Relaxed crystal structures

CaMgTe2 (R-3m), relaxed in r2SCAN:
{"group": "R-3m", "cell": {"a": 4.355, "c": 21.418}, "sites": [["Ca", "3a", 0, 0, 0], ["Mg", "3b", 0, 0, 0.5], ["Te", "6c", 0, 0, 0.2435]]}
